Relaxed point defects in SrO (Fm-3m)

Each is one defect in a periodic cell, named by the atoms that it adds and removes. Nearby atoms may have rearranged, and its site needn't be the most stable one. Unless it was free, the lattice is the bulk crystal's, which may come from another functional.

V in place of one Sr atom (O27Sr26V, charge +3), relaxed in HSE06:
54
Lattice="-7.7398 0 7.7398 0 7.7398 7.7398 -7.7398 7.7398 0" pbc="T T T"
O -7.734 7.822 1.865
Sr -2.555 0.031 2.565
Sr -5.146 2.597 2.595
O -2.547 2.574 2.565
O -5.173 5.222 2.563
Sr -2.584 5.175 2.608
Sr -7.732 2.65 5.104
O -7.731 10.252 5.128
Sr -5.168 0.028 5.19
O -5.175 2.573 5.193
Sr -2.577 2.595 5.164
Sr -10.331 5.176 5.153
O -7.734 5.178 5.184
Sr -5.138 5.173 5.15
O -2.55 5.221 5.196
O -10.3 7.755 5.176
O -5.16 7.752 5.179
Sr -7.729 7.722 5.251
Sr -7.734 12.898 5.276
V -7.73 0.421 7.749
O -7.731 2.169 7.748
Sr -10.374 2.648 7.749
Sr -7.732 5.183 7.747
O -5.165 5.179 7.748
Sr -10.23 7.72 7.745
O -7.731 7.658 7.749
Sr -5.232 7.719 7.75
O -13.616 7.83 7.749
O -1.85 7.828 7.748
O -10.351 10.251 7.749
Sr -7.733 10.273 7.746
O -5.111 10.253 7.748
Sr -12.828 10.387 7.749
O -7.73 12.645 7.748
Sr -5.259 12.893 7.747
O -10.294 5.177 7.75
Sr -10.203 12.895 7.751
Sr -7.734 7.718 10.248
Sr -7.727 12.895 10.22
O -7.727 5.174 10.312
Sr -12.914 7.771 10.309
O -10.304 7.755 10.316
O -5.165 7.756 10.321
O -12.913 10.316 10.305
Sr -10.314 10.336 10.335
Sr -12.871 12.918 10.345
O -10.283 12.961 10.305
O -7.73 10.249 10.366
Sr -15.471 10.387 10.391
Sr -10.287 7.772 12.928
Sr -12.887 10.333 12.903
O -10.288 10.316 12.932
O -12.919 12.958 12.934
O -7.73 7.825 13.633

V in place of one Sr atom (O27Sr26V, charge +2, atomic moments summing to 0.9 μB), loosely relaxed in HSE06:
54
Lattice="-7.7398 0 7.7398 0 7.7398 7.7398 -7.7398 7.7398 0" pbc="T T T"
V -0.377 0.001 0.377
O -7.86 7.741 2.215
Sr -5.17 2.591 2.582
O -2.575 2.578 2.572
Sr -7.758 5.143 2.621
O -5.201 5.171 2.558
Sr -2.583 5.16 2.577
Sr -7.756 10.34 2.622
Sr -5.149 5.148 5.149
O -5.187 2.574 5.185
Sr -2.582 2.594 5.167
O -7.734 5.162 5.158
O -2.558 5.173 5.196
O -10.271 7.74 5.151
Sr -7.73 7.737 5.151
O -5.165 7.741 5.16
O -7.735 10.314 5.159
O -10.254 5.109 7.741
O -5.162 5.161 7.735
Sr -12.876 5.267 7.744
Sr -7.714 5.282 7.71
Sr -10.278 7.74 7.719
O -7.654 7.739 7.654
Sr -5.154 7.74 7.723
Sr -12.878 10.212 7.742
Sr -7.717 10.199 7.712
O -5.164 10.315 7.733
O -10.255 10.369 7.741
O -7.763 1.753 7.763
Sr -2.623 5.142 7.753
O -12.685 7.738 7.761
Sr -2.628 10.336 7.753
O -7.765 13.728 7.762
O -2.215 7.74 7.86
O -7.745 5.113 10.251
Sr -12.849 7.739 10.268
O -10.311 7.739 10.309
Sr -7.722 7.74 10.277
O -5.152 7.738 10.267
O -12.939 10.306 10.297
Sr -10.319 10.318 10.317
O -7.744 10.37 10.252
Sr -12.913 12.887 10.322
O -10.317 12.899 10.313
Sr -2.691 7.739 10.428
O -7.765 7.738 12.685
Sr -10.275 7.741 12.847
Sr -7.744 5.265 12.874
Sr -7.745 10.211 12.875
Sr -12.888 10.334 12.887
O -10.298 10.308 12.936
O -12.926 12.909 12.926
Sr -10.322 12.889 12.908
Sr -5.25 7.74 12.982

V in place of one Sr atom (O27Sr26V, charge +1, atomic moments summing to 1.8 μB), relaxed in HSE06:
54
Lattice="-7.7398 0 7.7398 0 7.7398 7.7398 -7.7398 7.7398 0" pbc="T T T"
Sr -2.578 2.57 0.011
V -8.023 7.74 0.311
O -7.809 7.741 2.251
Sr -5.168 2.588 2.583
O -2.58 2.581 2.581
Sr -0.013 2.586 2.583
O -5.184 5.168 2.573
O -10.273 7.738 5.147
Sr -7.726 7.739 5.149
O -5.183 2.574 5.18
Sr -2.588 2.588 5.166
Sr -5.154 5.149 5.157
O -7.739 5.171 5.161
O -2.571 5.167 5.179
O -5.163 7.741 5.158
O -7.74 10.309 5.161
O -10.263 5.134 7.739
Sr -12.917 5.249 7.749
Sr -7.721 5.246 7.716
O -5.173 5.165 7.74
Sr -2.58 5.171 7.75
Sr -10.304 7.741 7.722
O -7.677 7.738 7.67
Sr -5.139 7.739 7.723
Sr -12.913 10.23 7.747
Sr -7.719 10.233 7.716
O -10.259 10.347 7.74
O -5.17 10.311 7.736
O -7.766 1.975 7.754
O -12.756 7.739 7.759
O -2.293 7.74 7.808
O -7.769 13.503 7.755
O -7.74 5.13 10.257
Sr -10.319 5.16 10.316
Sr -12.871 7.739 10.272
O -10.31 7.74 10.306
Sr -7.726 7.74 10.294
O -5.149 7.738 10.274
O -12.926 10.311 10.31
Sr -10.321 10.319 10.317
O -7.743 10.351 10.256
Sr -12.905 12.891 10.325
O -10.318 12.897 10.32
Sr -7.75 12.894 10.323
Sr -2.641 7.739 10.371
O -7.755 7.739 12.74
Sr -7.748 5.251 12.914
Sr -10.267 7.739 12.882
Sr -7.749 10.228 12.915
Sr -12.894 10.333 12.894
O -10.312 10.31 12.919
O -12.922 12.909 12.92
Sr -10.327 12.89 12.905
Sr -5.226 7.74 12.961

V in place of one Sr atom (O27Sr26V, atomic moments summing to 2.6 μB), loosely relaxed in HSE06:
54
Lattice="-7.7398 0 7.7398 0 7.7398 7.7398 -7.7398 7.7398 0" pbc="T T T"
V -0.078 0.007 0.074
O -7.746 7.74 2.361
Sr -2.554 0.002 2.551
Sr -5.159 2.581 2.578
O -2.579 2.58 2.576
O -5.164 5.162 2.575
O -5.165 2.578 5.162
Sr -2.581 2.581 5.156
O -7.739 5.175 5.167
Sr -5.158 5.158 5.156
O -2.578 5.162 5.161
O -10.295 7.74 5.157
Sr -7.737 7.74 5.16
O -5.172 7.74 5.169
O -7.739 10.303 5.165
O -7.746 2.386 7.743
Sr -10.285 2.547 7.738
Sr -12.935 5.205 7.738
O -10.297 5.161 7.735
Sr -7.736 5.165 7.734
O -5.17 5.174 7.737
O -12.96 7.739 7.742
Sr -10.323 7.74 7.735
O -7.721 7.737 7.718
Sr -5.165 7.739 7.735
O -2.361 7.739 7.744
Sr -12.933 10.274 7.739
O -10.298 10.316 7.736
Sr -7.737 10.317 7.734
O -5.168 10.303 7.736
Sr -10.284 12.931 7.739
O -7.746 13.076 7.744
Sr -7.742 2.547 10.283
Sr -10.32 5.161 10.316
O -7.738 5.161 10.295
Sr -5.159 5.16 10.318
Sr -12.926 7.741 10.277
O -10.308 7.74 10.306
Sr -7.738 7.739 10.319
O -5.159 7.739 10.293
O -12.904 10.32 10.315
Sr -10.32 10.32 10.317
O -7.739 10.316 10.295
O -10.319 12.902 10.316
Sr -7.742 12.931 10.281
Sr -7.741 5.204 12.932
Sr -10.28 7.742 12.924
Sr -5.199 7.74 12.936
Sr -12.898 10.321 12.895
O -10.318 10.32 12.901
Sr -7.742 10.274 12.93
O -12.904 12.902 12.901
Sr -10.32 12.9 12.896
O -7.744 7.74 12.96

V in place of one Sr atom (O27Sr26V, charge -1, atomic moments summing to 2.3 μB), relaxed in HSE06:
54
Lattice="-7.7398 0 7.7398 0 7.7398 7.7398 -7.7398 7.7398 0" pbc="T T T"
V -7.745 7.749 0.017
O -7.739 7.741 2.395
Sr -5.155 2.579 2.578
O -2.573 2.578 2.574
O -5.163 5.162 2.573
Sr -5.195 0.002 5.191
O -5.16 2.579 5.16
Sr -2.58 2.581 5.156
O -7.736 5.177 5.167
Sr -5.155 5.159 5.155
O -2.576 5.161 5.159
O -10.305 7.742 5.161
Sr -7.738 7.74 5.166
O -5.171 7.738 5.163
O -7.74 10.301 5.163
O -7.741 2.402 7.736
Sr -5.196 2.54 7.736
Sr -12.935 5.199 7.736
O -10.305 5.17 7.735
Sr -7.738 5.172 7.735
O -5.172 5.174 7.736
Sr -2.539 5.198 7.735
O -13.059 7.74 7.737
Sr -10.313 7.738 7.733
O -7.736 7.739 7.734
Sr -5.164 7.74 7.735
O -2.402 7.741 7.737
O -10.305 10.304 7.736
Sr -7.738 10.313 7.733
O -5.168 10.306 7.735
O -7.736 13.061 7.737
Sr -7.736 2.545 10.277
Sr -10.32 5.16 10.317
O -7.736 5.173 10.301
Sr -5.156 5.159 10.316
Sr -12.931 7.741 10.277
O -10.306 7.742 10.305
Sr -7.737 7.739 10.313
O -5.168 7.737 10.305
Sr -2.545 7.739 10.278
O -12.899 10.318 10.311
Sr -10.319 10.321 10.317
O -7.739 10.303 10.301
O -10.316 12.901 10.311
Sr -7.74 12.934 10.278
Sr -7.739 5.198 12.932
Sr -10.281 7.738 12.93
Sr -12.895 10.32 12.893
O -10.312 10.317 12.9
Sr -7.736 10.281 12.93
O -12.902 12.903 12.899
Sr -10.32 12.9 12.893
O -7.738 7.74 13.039
Sr -10.282 10.282 15.477

V in place of one Sr atom (O27Sr26V, charge -3, atomic moments summing to 2.3 μB), relaxed in HSE06:
54
Lattice="-7.7398 0 7.7398 0 7.7398 7.7398 -7.7398 7.7398 0" pbc="T T T"
O -7.738 7.74 2.371
Sr -10.284 7.738 2.544
O -2.573 2.579 2.566
O -5.162 5.161 2.568
Sr -5.19 0.002 5.188
Sr -7.735 2.549 5.189
O -5.16 2.578 5.157
Sr -2.576 2.579 5.153
Sr -10.318 5.166 5.153
O -7.738 5.171 5.156
Sr -5.16 5.161 5.155
O -2.577 5.162 5.157
Sr -0.001 5.19 5.189
O -10.311 7.743 5.158
Sr -7.736 7.739 5.165
O -5.163 7.737 5.155
O -7.738 10.308 5.157
V -7.739 0.006 7.738
O -7.742 2.423 7.736
Sr -5.194 2.548 7.735
Sr -12.929 5.196 7.735
O -10.313 5.167 7.735
Sr -7.736 5.163 7.735
O -5.163 5.176 7.736
O -13.095 7.742 7.735
Sr -10.306 7.737 7.738
O -7.739 7.739 7.732
Sr -5.173 7.742 7.735
O -2.381 7.739 7.737
O -10.311 10.302 7.733
Sr -7.739 10.318 7.737
O -5.16 10.312 7.734
Sr -10.279 12.931 7.735
O -7.732 13.044 7.735
Sr -7.735 2.549 10.283
Sr -10.318 5.165 10.316
O -7.738 5.17 10.314
Sr -5.159 5.162 10.316
Sr -12.93 7.741 10.281
O -10.312 7.742 10.316
Sr -7.737 7.739 10.302
O -5.162 7.737 10.314
O -12.899 10.318 10.312
Sr -10.316 10.318 10.314
O -7.737 10.309 10.316
Sr -5.158 10.315 10.316
O -10.316 12.901 10.312
Sr -7.74 12.93 10.281
Sr -10.284 7.739 12.929
Sr -12.898 10.314 12.892
O -10.313 10.319 12.902
O -12.903 12.901 12.903
O -7.737 7.74 13.09
Sr -10.286 10.284 15.474
